Relaxed structures from a DFT study of these cases:
- a regular Si-Si bond with added H and OH near the interface of nitrided SiO2 on Si(001)
- a regular Si-Si bond near the interface of nitrided SiO2 on Si(001)

They can include metastable forms and reference structures, such as a clean host or a free molecule. Learned potentials proposed many of the starting structures, and made any amorphous part.

A periodic cell (H7N9O80Si169, charge +2), relaxed in r2SCAN:
265
Lattice="12.1738 0 0 0 12.1738 0 0.1774 0.0424 29.7856" pbc="T T T"
O 0.753 5.771 0.117
O 4.872 9.839 0.164
O 7.226 2.598 0.305
Si 10.712 11.705 0.331
Si 1.628 0.278 0.365
Si 4.042 5.381 0.541
Si 8.778 3.042 0.564
O 1.286 3.415 0.642
Si 10.772 7.881 0.588
Si 6.37 10.353 0.606
Si 5.797 1.909 0.662
Si 8.491 7.003 0.731
Si 3.426 9.272 0.716
Si 0.081 6.341 1.54
Si 9.8 1.247 1.726
Si 1.418 2.205 1.735
Si 10.949 9.869 1.81
Si 4.86 3.662 1.887
Si 8.616 4.966 1.876
Si 3.765 7.285 1.867
Si 7.354 8.644 1.913
Si 6.114 0.03 1.992
Si 2.426 10.928 1.961
Si 11.648 1.837 3.085
Si 10.566 5.443 3.074
Si 1.843 6.754 3.106
Si 8.033 0.612 3.205
Si 3.084 2.97 3.233
Si 6.741 4.324 3.181
Si 5.559 7.915 3.237
Si 9.171 9.287 3.244
Si 0.601 10.299 3.237
Si 4.247 11.639 3.285
Si 9.859 7.325 4.431
Si 0.037 0.025 4.512
Si 7.381 2.474 4.511
Si 11.057 3.648 4.5
Si 2.431 4.882 4.465
Si 6.149 6.101 4.587
Si 1.252 8.501 4.571
Si 4.897 9.758 4.555
Si 3.704 1.246 4.667
Si 8.577 11.03 4.65
Si 8.028 6.722 5.848
Si 1.838 0.626 5.927
Si 5.575 1.863 5.923
Si 9.208 3.082 5.864
Si 0.662 4.278 5.888
Si 4.267 5.488 5.861
Si 11.6 7.919 5.901
Si 3.082 9.134 5.908
Si 6.718 10.381 5.922
Si 10.428 11.619 5.939
Si 4.913 3.688 7.25
Si 8.598 4.906 7.236
Si 7.372 8.535 7.228
Si 6.133 0.028 7.282
Si 9.803 1.274 7.26
Si 1.26 2.47 7.267
Si 12.216 6.099 7.252
Si 3.686 7.302 7.253
Si 11.012 9.759 7.258
Si 2.466 10.963 7.255
Si 7.979 0.636 8.601
Si 11.616 1.875 8.628
Si 3.092 3.068 8.618
Si 6.746 4.314 8.59
Si 10.403 5.512 8.618
Si 1.862 6.707 8.62
Si 5.534 7.921 8.583
Si 9.175 9.159 8.606
Si 0.658 10.357 8.617
Si 4.288 11.586 8.61
Si 7.357 2.469 9.928
Si 4.902 9.745 9.946
Si 12.228 0.024 9.953
Si 3.669 1.23 9.966
Si 11.025 3.705 9.978
Si 2.493 4.895 9.992
Si 6.131 6.124 9.977
Si 9.777 7.336 9.975
Si 1.249 8.534 9.975
Si 8.571 10.985 9.962
Si 1.855 0.612 11.349
Si 5.521 1.848 11.261
Si 9.181 3.095 11.283
Si 7.951 6.728 11.341
Si 11.594 7.95 11.338
Si 3.074 9.139 11.322
Si 6.726 10.374 11.294
Si 10.412 11.587 11.301
Si 0.674 4.278 11.355
Si 4.309 5.546 11.362
Si 6.082 0.027 12.626
Si 9.831 1.275 12.601
Si 4.949 3.666 12.622
Si 1.286 2.44 12.72
Si 8.564 4.881 12.68
Si 12.234 6.127 12.676
Si 7.322 8.566 12.678
Si 10.99 9.787 12.701
Si 2.442 10.936 12.698
Si 3.664 7.375 12.755
Si 7.968 0.685 13.855
Si 3.179 3.054 14.004
Si 6.735 4.255 14.029
Si 10.411 5.487 13.997
Si 9.141 9.194 14.028
Si 4.263 11.577 14.022
Si 11.606 1.814 14.059
Si 1.814 6.735 14.114
Si 5.508 8.039 14.087
Si 0.633 10.307 14.108
Si 7.323 2.381 15.349
Si 2.513 4.843 15.344
Si 6.024 6.077 15.318
Si 9.792 7.311 15.31
Si 8.446 11.096 15.281
Si 3.736 1.235 15.384
Si 11.072 3.72 15.397
Si 4.92 9.888 15.526
Si 12.234 12.139 15.455
Si 1.148 8.507 15.572
Si 7.799 6.996 16.417
Si 9.268 2.841 16.559
Si 10.224 11.734 16.633
Si 1.831 0.912 16.724
Si 5.72 1.266 16.663
Si 0.877 3.901 16.699
Si 4.131 5.86 16.692
Si 6.574 11.197 16.721
Si 3.144 8.921 16.781
Si 11.354 8.025 16.894
H 10.779 9.406 16.917
O 3.668 7.389 17.008
O 10.015 1.339 17.086
O 7.333 8.404 17.095
O 1.264 2.384 17.229
H 10.603 1.491 17.846
H 8.431 5.113 17.8
O 8.134 6.059 17.879
H 5.568 1.836 18.029
O 0.762 4.871 17.999
O 2.247 12.194 18.031
O 8.976 3.472 18.086
O 4.302 5.239 18.196
N 9.959 11.219 18.267
N 3.009 9.555 18.411
O 0.395 10.425 18.415
N 7.197 10.768 18.377
Si 7.04 9.057 18.564
Si 1.928 10.818 18.832
O 5.545 8.697 18.991
Si 8.47 11.694 19.095
O 8.246 1.181 19.196
Si 11.184 7.429 19.291
Si 11.198 10.508 19.273
Si 8.412 2.79 19.508
O 8.036 8.161 19.517
Si 0.919 5.222 19.572
Si 8.303 6.553 19.579
Si 4.047 8.807 19.586
Si 3.878 5.703 19.704
O 0.447 6.779 19.727
O 7.005 3.561 19.802
N 9.969 6.184 19.839
O 3.614 7.283 19.9
O 2.446 5.002 20.071
N 10.935 8.968 20.095
O 11.969 4.335 20.339
O 1.943 11.043 20.426
O 11.311 11.676 20.406
Si 6.77 5.007 20.562
O 5.174 5.279 20.592
O 8.72 11.229 20.623
N 9.458 3.275 20.805
Si 10.46 4.762 20.803
O 4.069 9.698 20.936
Si 10.069 11.664 21.458
Si 2.913 10.601 21.651
Si 10.715 8.969 21.845
O 7.458 5.046 22.023
O 9.864 0.891 22.124
Si 9.317 2.38 22.348
O 10.546 5.302 22.329
O 9.406 8.133 22.288
O 3.451 11.965 22.311
O 10.431 10.46 22.435
O 12.038 8.459 22.61
O 2.178 9.674 22.734
O 7.828 2.228 22.994
O 5.838 0.498 23.079
O 10.364 2.986 23.395
O 5.48 5.462 23.481
Si 7.071 5.645 23.486
Si 4.301 0.321 23.573
O 0.449 4.362 23.64
Si 11.021 4.439 23.627
O 7.409 7.222 23.63
Si 0.968 9.099 23.626
Si 8.735 8.154 23.791
Si 6.981 1.22 23.981
O 2.919 5.208 23.997
O 3.861 1.776 24.166
O 8.41 9.654 24.315
O 7.947 0.079 24.541
O 0.39 10.292 24.532
O 7.822 4.773 24.611
Si 4.386 5.408 24.649
O 1.444 7.908 24.599
Si 1.607 4.608 24.733
H 9.669 7.511 24.706
O 4.153 11.384 24.737
O 10.41 5.004 24.998
O 10.312 11.458 25.069
O 6.197 1.953 25.229
Si 8.757 11.008 25.158
Si 4.638 2.451 25.455
O 4.673 4.073 25.52
O 4.533 6.785 25.476
O 1.911 3.268 25.566
Si 9.002 4.619 25.721
Si 11.686 10.921 25.726
O 1.117 5.639 25.85
O 5.375 9.379 25.876
Si 0.91 7.21 25.963
Si 4.367 10.635 26.14
O 11.511 7.422 26.224
O 9.059 3.109 26.284
Si 5.279 7.852 26.45
O 0.383 12.046 26.483
O 2.986 9.981 26.702
O 8.382 10.771 26.704
O 6.758 7.333 26.766
N 3.792 2.025 26.911
O 8.741 5.633 26.925
O 11.274 9.868 26.87
Si 2.31 2.912 27.097
O 1.711 7.756 27.238
O 9.222 8.192 27.238
O 4.868 11.725 27.245
Si 10.821 8.397 27.31
O 10.81 1.456 27.477
Si 8.151 7.013 27.499
Si 9.412 2.236 27.613
Si 2.881 8.721 27.729
Si 12.261 0.825 27.764
O 1.167 2.007 27.752
O 4.312 7.941 27.751
N 8.245 1.03 27.89
H 7.28 1.336 27.857
Si 4.23 0.821 28.052
O 2.355 4.235 28.053
Si 8.457 11.53 28.134
O 9.57 3.295 28.848
O 11.35 8.104 28.793
O 9.882 11.295 28.896
O 2.966 0.391 28.974
O 5.373 1.454 29.006
O 7.309 10.819 29.023
O 7.906 6.842 29.071
H 5.124 5.623 29.165
O 2.572 9.177 29.233
N 0.227 0.085 29.343
Si 2.098 4.699 29.603

A periodic cell (H7N9O80Si169, charge +1, net moment 1 μB), relaxed in r2SCAN:
265
Lattice="12.1738 0 0 0 12.1738 0 0.1774 0.0424 29.7856" pbc="T T T"
O 0.753 5.761 0.13
O 4.868 9.844 0.172
O 7.222 2.581 0.308
Si 10.702 11.722 0.323
Si 1.617 0.281 0.354
Si 8.769 3.045 0.539
Si 4.039 5.382 0.535
O 1.3 3.4 0.629
Si 10.777 7.876 0.584
Si 6.365 10.364 0.602
Si 5.784 1.908 0.65
Si 8.492 6.995 0.715
Si 3.419 9.276 0.712
Si 0.084 6.337 1.551
Si 9.801 1.261 1.732
Si 1.419 2.208 1.741
Si 10.947 9.874 1.802
Si 4.862 3.668 1.893
Si 8.618 4.962 1.878
Si 3.762 7.285 1.87
Si 7.355 8.642 1.901
Si 6.107 0.036 2.002
Si 2.423 10.935 1.963
Si 11.651 1.844 3.092
Si 10.565 5.44 3.08
Si 1.844 6.759 3.116
Si 8.033 0.619 3.205
Si 3.089 2.974 3.24
Si 6.745 4.323 3.184
Si 5.561 7.92 3.233
Si 9.171 9.287 3.236
Si 0.597 10.307 3.237
Si 4.244 11.642 3.292
Si 9.863 7.326 4.44
Si 0.04 0.032 4.528
Si 7.384 2.478 4.529
Si 11.064 3.652 4.517
Si 2.438 4.889 4.483
Si 6.156 6.106 4.593
Si 1.258 8.509 4.581
Si 4.904 9.761 4.567
Si 3.705 1.252 4.681
Si 8.584 11.031 4.653
Si 1.842 0.63 5.945
Si 5.58 1.863 5.938
Si 9.215 3.084 5.879
Si 0.67 4.283 5.905
Si 4.279 5.496 5.874
Si 8.032 6.725 5.859
Si 11.604 7.925 5.91
Si 3.089 9.142 5.921
Si 6.729 10.387 5.931
Si 10.432 11.619 5.952
Si 7.382 8.539 7.245
Si 6.147 0.03 7.301
Si 9.809 1.275 7.281
Si 1.27 2.477 7.29
Si 4.922 3.693 7.267
Si 8.607 4.91 7.256
Si 0.051 6.108 7.27
Si 3.701 7.311 7.274
Si 11.023 9.76 7.279
Si 2.479 10.97 7.279
Si 7.989 0.64 8.63
Si 11.623 1.881 8.647
Si 3.105 3.078 8.639
Si 6.757 4.316 8.61
Si 10.412 5.522 8.639
Si 1.873 6.715 8.636
Si 5.547 7.931 8.611
Si 9.185 9.159 8.626
Si 0.672 10.355 8.642
Si 4.307 11.591 8.631
Si 0.066 0.029 9.97
Si 3.7 1.24 9.985
Si 7.373 2.476 9.959
Si 11.031 3.711 10
Si 2.506 4.908 10.012
Si 6.152 6.127 10
Si 9.789 7.343 10.005
Si 1.272 8.534 10.01
Si 4.918 9.757 9.983
Si 8.581 10.98 9.987
Si 1.883 0.613 11.347
Si 5.542 1.868 11.301
Si 9.194 3.108 11.321
Si 6.741 10.38 11.336
Si 10.425 11.585 11.318
Si 0.686 4.289 11.372
Si 4.322 5.563 11.382
Si 7.968 6.726 11.376
Si 11.61 7.954 11.369
Si 3.096 9.138 11.368
Si 9.84 1.268 12.617
Si 6.117 0.048 12.667
Si 1.314 2.438 12.707
Si 4.974 3.703 12.653
Si 8.589 4.891 12.735
Si 12.232 6.123 12.709
Si 7.33 8.559 12.712
Si 11.008 9.793 12.729
Si 2.447 10.948 12.723
Si 3.714 7.377 12.808
Si 7.997 0.713 13.918
Si 11.66 1.765 14.032
Si 3.193 3.061 14.006
Si 9.153 9.187 14.039
Si 4.28 11.575 14.032
Si 6.738 4.312 14.089
Si 10.444 5.466 14.079
Si 1.835 6.734 14.126
Si 5.556 8.017 14.183
Si 0.642 10.332 14.154
Si 2.54 4.848 15.35
Si 9.767 7.33 15.342
Si 8.483 11.076 15.281
Si 3.76 1.238 15.374
Si 7.359 2.446 15.382
Si 11.118 3.581 15.386
Si 6.173 6.122 15.486
Si 12.219 12.161 15.511
Si 1.185 8.512 15.578
Si 4.947 9.908 15.557
Si 5.743 1.308 16.649
Si 9.157 3.314 16.62
Si 1.87 0.9 16.731
Si 0.9 3.864 16.688
Si 4.184 5.837 16.707
Si 6.6 11.245 16.712
Si 10.165 11.877 16.661
H 9.758 1.147 16.782
O 8.867 4.972 16.782
Si 7.935 7.02 16.751
Si 3.176 8.896 16.806
Si 11.379 8.057 16.863
H 10.812 9.43 16.918
O 3.696 7.363 17.02
O 7.253 8.559 17.019
O 1.381 2.39 17.252
H 9.513 5.26 17.448
H 5.543 1.858 18.016
O 0.684 4.861 17.954
O 2.326 12.137 17.999
O 9.281 3.054 18.233
O 4.238 5.159 18.192
N 9.949 11.223 18.269
N 2.991 9.474 18.45
O 0.408 10.458 18.399
N 7.153 10.842 18.374
Si 7.016 9.139 18.528
Si 1.948 10.787 18.825
O 5.542 8.732 19.008
Si 8.373 6.784 19.064
Si 8.476 11.638 19.128
Si 11.193 7.446 19.239
Si 11.203 10.533 19.249
O 8.196 1.057 19.348
Si 0.835 5.199 19.531
O 8.099 8.364 19.478
Si 8.453 2.644 19.556
O 7.111 5.915 19.567
Si 4.056 8.719 19.612
Si 3.816 5.564 19.715
N 9.923 6.192 19.659
O 0.431 6.769 19.708
O 6.987 3.328 19.793
O 3.715 7.166 19.942
O 2.343 4.948 20.044
N 10.985 8.977 20.079
O 11.87 4.34 20.297
O 1.965 11.037 20.419
O 11.328 11.68 20.409
Si 6.563 4.731 20.509
O 4.956 4.87 20.64
O 8.762 11.119 20.644
Si 10.353 4.781 20.725
N 9.413 3.266 20.86
O 4.033 9.601 20.976
Si 10.087 11.642 21.458
Si 2.919 10.577 21.642
Si 10.755 8.974 21.816
O 7.34 4.959 21.918
O 9.837 0.861 22.146
O 10.478 5.333 22.262
O 9.447 8.144 22.265
O 3.489 11.943 22.285
Si 9.332 2.37 22.365
O 10.501 10.457 22.45
O 12.061 8.433 22.608
O 2.164 9.723 22.773
O 5.851 0.504 23.086
O 7.862 2.221 23.071
O 10.402 2.994 23.386
Si 7.046 5.62 23.365
Si 4.308 0.322 23.549
O 5.449 5.495 23.456
O 7.417 7.191 23.515
O 0.429 4.45 23.603
Si 10.995 4.484 23.551
Si 0.964 9.092 23.627
Si 8.731 8.129 23.729
Si 6.988 1.209 24.004
O 2.903 5.234 24.002
O 3.858 1.778 24.142
O 8.39 9.617 24.305
O 7.802 4.767 24.519
O 7.909 0.042 24.587
Si 4.379 5.419 24.632
O 1.472 7.904 24.598
O 0.368 10.245 24.579
Si 1.577 4.638 24.711
H 9.62 7.481 24.686
O 4.142 11.405 24.736
O 10.381 5.038 24.936
O 10.285 11.424 25.09
Si 8.731 10.963 25.156
O 6.183 1.938 25.252
Si 4.628 2.453 25.431
O 1.875 3.285 25.539
O 4.665 4.074 25.494
O 4.53 6.781 25.492
Si 8.972 4.63 25.635
Si 11.663 10.903 25.744
O 1.103 5.644 25.863
O 5.353 9.389 25.872
Si 0.913 7.219 25.954
Si 4.351 10.65 26.131
O 9.047 3.127 26.237
O 11.514 7.452 26.202
Si 5.266 7.863 26.448
O 0.356 12.049 26.48
O 2.972 10 26.707
O 8.364 10.73 26.713
O 6.747 7.372 26.789
N 3.768 2.034 26.889
O 8.692 5.629 26.855
O 11.263 9.883 26.929
Si 2.288 2.926 27.064
O 1.699 7.765 27.242
O 4.854 11.736 27.245
O 9.229 8.176 27.254
Si 10.824 8.393 27.313
O 10.797 1.483 27.477
Si 8.147 7.001 27.477
Si 9.391 2.255 27.565
Si 12.245 0.841 27.749
H 7.266 1.321 27.685
O 1.155 2.018 27.736
Si 2.869 8.735 27.724
N 8.228 1.037 27.827
O 4.301 7.959 27.754
Si 4.208 0.837 28.033
O 2.342 4.241 28.039
Si 8.44 11.541 28.11
O 9.533 3.304 28.817
O 11.361 8.067 28.791
O 9.856 11.334 28.899
O 2.949 0.4 28.963
O 5.341 1.474 29.002
O 7.294 10.852 29.024
O 7.928 6.791 29.054
H 5.131 5.629 29.167
O 2.563 9.187 29.234
N 0.214 0.103 29.339
Si 2.097 4.694 29.59

A periodic cell (H7N9O80Si169, charge +1, net moment 1 μB), relaxed in r2SCAN:
265
Lattice="12.1738 0 0 0 12.1738 0 0.1774 0.0424 29.7856" pbc="T T T"
O 0.749 5.771 0.116
O 4.864 9.849 0.161
O 7.219 2.598 0.292
Si 10.703 11.715 0.33
Si 1.618 0.286 0.364
Si 8.769 3.047 0.55
Si 4.038 5.388 0.538
O 1.289 3.414 0.631
Si 10.77 7.88 0.585
Si 6.363 10.36 0.603
Si 5.789 1.914 0.656
Si 8.489 7.004 0.722
Si 3.42 9.28 0.717
Si 0.078 6.341 1.542
Si 9.793 1.257 1.722
Si 1.414 2.212 1.734
Si 10.946 9.873 1.801
Si 4.857 3.667 1.884
Si 8.613 4.968 1.869
Si 3.76 7.292 1.864
Si 7.349 8.646 1.901
Si 6.109 0.037 1.988
Si 2.42 10.937 1.96
Si 11.643 1.846 3.083
Si 10.561 5.445 3.072
Si 1.84 6.76 3.105
Si 8.027 0.62 3.201
Si 3.082 2.977 3.232
Si 6.739 4.329 3.178
Si 5.556 7.921 3.233
Si 9.166 9.29 3.235
Si 0.595 10.305 3.235
Si 4.243 11.646 3.283
Si 9.855 7.331 4.426
Si 0.033 0.033 4.51
Si 7.379 2.481 4.512
Si 11.054 3.653 4.501
Si 2.43 4.89 4.464
Si 6.148 6.108 4.584
Si 1.249 8.508 4.569
Si 4.895 9.765 4.553
Si 8.574 11.035 4.643
Si 3.702 1.254 4.666
Si 8.026 6.728 5.848
Si 1.836 0.632 5.926
Si 5.574 1.868 5.925
Si 9.206 3.088 5.867
Si 0.661 4.287 5.886
Si 4.268 5.494 5.861
Si 11.596 7.926 5.898
Si 3.081 9.141 5.906
Si 6.718 10.388 5.92
Si 10.423 11.625 5.935
Si 8.598 4.913 7.238
Si 12.214 6.108 7.249
Si 7.372 8.542 7.229
Si 6.134 0.033 7.284
Si 9.801 1.279 7.262
Si 1.262 2.48 7.263
Si 4.914 3.695 7.251
Si 3.688 7.309 7.252
Si 11.009 9.767 7.255
Si 2.467 10.97 7.254
Si 7.979 0.64 8.61
Si 11.618 1.887 8.624
Si 3.092 3.075 8.618
Si 6.747 4.32 8.594
Si 10.404 5.521 8.619
Si 1.861 6.715 8.615
Si 5.535 7.926 8.586
Si 9.176 9.164 8.61
Si 0.656 10.364 8.614
Si 4.29 11.59 8.613
Si 0.06 0.038 9.946
Si 7.359 2.475 9.935
Si 3.671 1.236 9.968
Si 11.024 3.713 9.979
Si 2.494 4.905 9.989
Si 6.137 6.131 9.983
Si 9.78 7.343 9.981
Si 1.25 8.543 9.971
Si 4.904 9.749 9.952
Si 8.574 10.987 9.971
Si 5.521 1.853 11.266
Si 9.184 3.105 11.292
Si 7.957 6.731 11.35
Si 11.602 7.957 11.34
Si 3.072 9.142 11.321
Si 6.729 10.368 11.305
Si 10.423 11.603 11.296
Si 1.857 0.619 11.35
Si 0.679 4.285 11.351
Si 4.308 5.555 11.359
Si 6.091 0.029 12.63
Si 9.836 1.282 12.605
Si 4.95 3.678 12.619
Si 1.282 2.448 12.721
Si 8.569 4.887 12.697
Si 12.239 6.128 12.677
Si 7.331 8.561 12.698
Si 11.011 9.806 12.691
Si 2.447 10.94 12.697
Si 3.675 7.382 12.758
Si 7.971 0.699 13.861
Si 3.18 3.056 13.999
Si 6.733 4.249 14.036
Si 10.426 5.483 14.012
Si 9.171 9.21 14.019
Si 4.273 11.564 14.023
Si 11.607 1.826 14.071
Si 1.827 6.729 14.113
Si 5.523 8.006 14.115
Si 0.647 10.313 14.118
Si 9.822 7.335 15.283
Si 8.469 11.108 15.271
Si 3.746 1.233 15.369
Si 7.337 2.398 15.358
Si 11.055 3.712 15.424
Si 2.518 4.839 15.353
Si 6.037 6.044 15.351
Si 4.938 9.873 15.532
Si 12.245 12.152 15.462
Si 1.178 8.503 15.575
Si 7.828 7.019 16.332
Si 5.731 1.268 16.643
Si 9.226 2.909 16.617
Si 10.23 11.778 16.628
Si 1.857 0.904 16.723
Si 0.873 3.877 16.692
Si 4.146 5.82 16.721
Si 6.591 11.207 16.7
Si 3.177 8.885 16.8
Si 11.383 8.024 16.887
H 10.814 9.401 16.929
O 3.698 7.355 17.047
O 10.002 1.353 17.096
O 7.278 8.387 17.079
O 1.301 2.376 17.246
H 8.581 6.445 17.766
H 10.487 1.473 17.93
H 5.566 1.822 18.014
O 0.714 4.853 17.986
O 2.313 12.158 18.006
O 8.94 3.423 18.165
O 4.277 5.171 18.218
N 9.986 11.202 18.25
N 7.205 10.777 18.349
N 3.032 9.495 18.443
O 0.435 10.44 18.402
Si 7.055 9.072 18.54
Si 1.974 10.795 18.825
O 5.588 8.701 19.052
Si 8.496 11.648 19.086
O 8.293 1.113 19.231
Si 8.483 6.713 19.284
Si 11.256 7.449 19.286
Si 11.237 10.523 19.256
Si 8.383 2.723 19.541
O 8.164 8.299 19.47
Si 0.877 5.189 19.557
O 7.178 5.841 19.577
Si 4.079 8.734 19.615
Si 3.834 5.59 19.732
O 0.493 6.766 19.735
N 10.018 6.22 19.827
O 6.903 3.27 19.946
O 3.706 7.19 19.946
O 2.382 4.938 20.068
N 11.017 8.985 20.097
O 11.923 4.322 20.336
O 1.978 11.036 20.419
O 11.329 11.703 20.385
Si 6.558 4.727 20.588
O 8.76 11.158 20.61
O 4.968 4.941 20.692
N 9.422 3.281 20.824
Si 10.418 4.766 20.787
O 4.061 9.627 20.97
Si 10.088 11.659 21.438
Si 2.932 10.581 21.649
Si 10.763 8.984 21.835
O 7.374 5.004 21.957
O 9.827 0.878 22.107
O 10.51 5.3 22.323
O 9.446 8.161 22.268
O 3.487 11.949 22.294
Si 9.316 2.378 22.351
O 10.498 10.478 22.43
O 12.063 8.446 22.628
O 2.181 9.702 22.759
O 7.843 2.234 23.039
O 5.854 0.497 23.089
O 10.391 2.967 23.384
Si 7.066 5.64 23.418
O 5.473 5.497 23.483
Si 4.312 0.318 23.564
O 0.447 4.387 23.623
Si 11.016 4.438 23.606
O 7.433 7.212 23.551
Si 0.982 9.099 23.64
Si 8.75 8.147 23.751
Si 6.99 1.216 24
O 2.917 5.219 23.998
O 3.865 1.773 24.154
O 8.416 9.639 24.305
O 7.833 4.777 24.548
O 7.941 0.065 24.563
Si 4.385 5.416 24.648
O 1.478 7.911 24.61
O 0.393 10.275 24.562
Si 1.6 4.618 24.722
H 9.661 7.492 24.682
O 4.147 11.389 24.736
O 10.411 4.99 24.988
O 10.31 11.443 25.075
O 6.191 1.943 25.246
Si 8.756 10.989 25.157
Si 4.633 2.45 25.447
O 4.676 4.072 25.505
O 4.52 6.784 25.496
O 1.903 3.275 25.553
Si 8.988 4.616 25.682
Si 11.683 10.916 25.74
O 1.112 5.639 25.849
O 5.364 9.383 25.874
Si 0.921 7.212 25.963
Si 4.356 10.64 26.138
O 11.522 7.44 26.207
O 9.033 3.108 26.26
Si 5.271 7.859 26.454
O 0.375 12.051 26.486
O 2.976 9.982 26.701
O 8.382 10.751 26.706
O 6.753 7.348 26.765
N 3.779 2.029 26.901
O 8.714 5.628 26.886
O 11.272 9.875 26.896
Si 2.299 2.92 27.085
O 1.714 7.748 27.248
O 9.227 8.181 27.223
O 4.854 11.729 27.244
Si 10.824 8.394 27.306
O 10.797 1.466 27.464
Si 8.15 7.008 27.482
Si 9.395 2.241 27.591
O 1.152 2.021 27.741
Si 2.877 8.726 27.733
Si 12.249 0.837 27.761
H 7.267 1.328 27.823
O 4.313 7.955 27.761
N 8.233 1.028 27.866
Si 4.216 0.828 28.047
O 2.351 4.242 28.044
Si 8.449 11.53 28.126
O 9.55 3.299 28.827
O 11.348 8.081 28.787
O 9.871 11.307 28.895
O 2.951 0.402 28.966
O 5.359 1.463 29
O 7.298 10.826 29.016
O 7.918 6.828 29.055
H 5.12 5.629 29.161
O 2.564 9.188 29.234
N 0.215 0.1 29.341
Si 2.096 4.703 29.597
